Relaxed structures: P63/mmc Ru(10-11) on I41/amd ScPO4(110)

4 cells of Ru(10-11) on 2 of ScPO4(110), with [1-210] along [1-1-1]; the film is strained by +4.7% and −2.2% in the plane and −0.5% along its normal. The learned potential PET-MAD placed the film on the substrate, for up to three pairs of terminations. DFT then relaxed up to 6 Å on each side of the interface, with the rest of the substrate held and the rest of the film rigid, and the same atoms of each slab alone.

The interface (O64P16Ru48Sc16), relaxed in r2SCAN+rVV10:
144
Lattice="5.4712 0 0 0.6718 9.8337 0 0 0 43.2" pbc="T T F"
O 4.253 1.14 6.518
O 4.302 3.771 6.509
O 1.853 6.057 6.518
O 1.902 8.688 6.509
P 4.271 2.458 7.301
P 1.872 7.375 7.301
Sc 5.805 4.914 7.536
Sc 3.406 9.831 7.536
O 2.993 2.186 8.188
O 5.541 2.737 8.2
O 0.593 7.103 8.188
O 3.142 7.654 8.2
O 1.24 0.353 8.923
O 1.826 4.567 8.93
O 4.311 5.27 8.923
O 4.897 9.484 8.93
Sc 1.536 2.459 9.711
Sc 4.607 7.376 9.711
P 5.47 0.001 9.761
P 3.071 4.917 9.761
O 5.291 1.271 10.594
O 3.254 3.644 10.589
O 2.892 6.188 10.594
O 0.854 8.561 10.589
O 2.549 1.269 11.218
O 0.525 3.646 11.22
O 5.62 6.186 11.218
O 3.596 8.563 11.22
P 2.736 0 12.063
Sc 4.271 2.458 12.063
P 0.336 4.917 12.063
Sc 1.872 7.375 12.063
O 3.962 0.38 12.901
O 4.581 4.537 12.901
O 1.562 5.297 12.901
O 2.181 9.454 12.901
O 0.309 2.078 13.544
O 2.762 2.838 13.544
O 3.381 6.995 13.544
O 5.833 7.755 13.544
Sc 0 0 14.383
P 1.536 2.458 14.383
Sc 3.071 4.917 14.383
P 4.607 7.375 14.383
O 1.732 1.19 15.222
O 1.339 3.727 15.222
O 4.804 6.107 15.222
O 4.411 8.644 15.222
O 4.468 1.19 15.864
O 4.075 3.727 15.864
O 2.068 6.107 15.864
O 1.675 8.644 15.864
Sc 2.736 0 16.703
P 4.271 2.458 16.703
Sc 0.336 4.917 16.703
P 1.872 7.375 16.703
O 3.045 2.078 17.542
O 5.498 2.838 17.542
O 0.645 6.995 17.542
O 3.098 7.755 17.542
O 1.226 0.38 18.184
O 1.845 4.537 18.184
O 4.298 5.297 18.184
O 4.917 9.454 18.184
P 0 0 19.023
Sc 1.536 2.458 19.023
P 3.071 4.917 19.023
Sc 4.607 7.375 19.023
O 5.273 1.275 19.856
O 3.264 3.643 19.86
O 2.875 6.191 19.859
O 0.868 8.565 19.867
O 2.53 1.26 20.514
O 0.534 3.658 20.494
O 5.596 6.201 20.516
O 3.607 8.552 20.518
Sc 4.268 2.458 21.326
P 0.336 4.923 21.347
Sc 1.875 7.37 21.351
P 3.41 9.825 21.359
O 3.961 0.381 22.197
O 4.585 4.524 22.189
O 1.578 5.32 22.161
O 2.194 9.428 22.211
O 0.304 2.045 22.753
O 2.802 2.814 22.839
O 5.847 7.79 22.848
O 3.369 6.974 22.876
P 1.511 2.473 23.608
Sc 0.008 0.013 23.662
Sc 3.079 4.903 23.684
P 4.629 7.346 23.682
O 1.25 3.81 24.313
O 1.658 1.228 24.504
O 4.884 6.067 24.477
O 4.386 8.627 24.538
Ru 5.723 8.778 26.312
Ru 1.263 3.844 26.415
Ru 3.975 3.838 26.409
Ru 2.978 8.736 26.363
Ru 1.031 1.18 26.617
Ru 5.418 6.088 26.624
Ru 3.783 1.226 26.665
Ru 2.72 6.105 26.683
Ru 5.314 2.716 28.306
Ru 2.561 2.769 28.308
Ru 1.484 7.674 28.272
Ru 4.239 7.653 28.317
Ru 2.356 0.11 28.617
Ru 5.084 0.11 28.596
Ru 1.326 5.046 28.63
Ru 4.049 5.026 28.648
Ru 1.084 1.57 30.351
Ru 3.83 1.575 30.366
Ru 2.806 6.513 30.358
Ru 5.516 6.492 30.362
Ru 5.331 3.847 30.698
Ru 2.599 3.855 30.7
Ru 1.562 8.765 30.681
Ru 4.296 8.771 30.696
Ru 2.378 0.432 32.373
Ru 5.114 0.432 32.373
Ru 1.347 5.349 32.373
Ru 4.082 5.349 32.373
Ru 1.161 2.707 32.709
Ru 3.896 2.707 32.709
Ru 2.865 7.624 32.709
Ru 5.6 7.624 32.709
Ru 2.65 4.2 34.448
Ru 5.386 4.2 34.448
Ru 1.618 9.116 34.448
Ru 4.354 9.116 34.448
Ru 2.443 1.552 34.754
Ru 5.178 1.552 34.754
Ru 1.411 6.469 34.754
Ru 4.146 6.469 34.754
Ru 1.244 3.134 36.413
Ru 3.979 3.134 36.413
Ru 2.947 8.051 36.413
Ru 5.683 8.051 36.413
Ru 1.012 0.444 36.693
Ru 3.748 0.444 36.693
Ru 2.716 5.361 36.693
Ru 5.452 5.361 36.693

The strained slab of P63/mmc Ru(10-11) alone (Ru48), relaxed in r2SCAN+rVV10:
48
Lattice="5.4712 0 0 0.6718 9.8337 0 0 0 24" pbc="T T F"
Ru 1.274 3.904 6.851
Ru 4.01 3.904 6.851
Ru 2.978 8.821 6.851
Ru 5.714 8.821 6.851
Ru 1.009 1.206 7.126
Ru 3.745 1.207 7.126
Ru 2.713 6.123 7.126
Ru 5.449 6.124 7.126
Ru 2.559 2.777 8.77
Ru 5.294 2.776 8.77
Ru 1.527 7.694 8.77
Ru 4.262 7.693 8.77
Ru 2.352 0.127 9.081
Ru 5.087 0.127 9.081
Ru 1.319 5.043 9.081
Ru 4.056 5.043 9.081
Ru 1.096 1.607 10.823
Ru 3.831 1.607 10.823
Ru 2.799 6.524 10.823
Ru 5.535 6.524 10.823
Ru 2.606 3.883 11.159
Ru 5.342 3.883 11.159
Ru 1.574 8.8 11.159
Ru 4.31 8.8 11.159
Ru 2.387 0.46 12.837
Ru 5.123 0.46 12.837
Ru 1.355 5.376 12.837
Ru 4.091 5.376 12.837
Ru 1.169 2.735 13.174
Ru 3.905 2.735 13.174
Ru 2.873 7.652 13.174
Ru 5.609 7.652 13.174
Ru 2.659 4.227 14.913
Ru 5.394 4.227 14.913
Ru 1.627 9.144 14.913
Ru 4.362 9.144 14.913
Ru 2.451 1.579 15.219
Ru 5.187 1.579 15.219
Ru 1.419 6.496 15.219
Ru 4.155 6.496 15.219
Ru 1.252 3.161 16.877
Ru 3.988 3.161 16.877
Ru 2.956 8.078 16.877
Ru 5.691 8.078 16.877
Ru 1.021 0.471 17.158
Ru 3.757 0.471 17.158
Ru 2.725 5.388 17.158
Ru 5.46 5.388 17.158
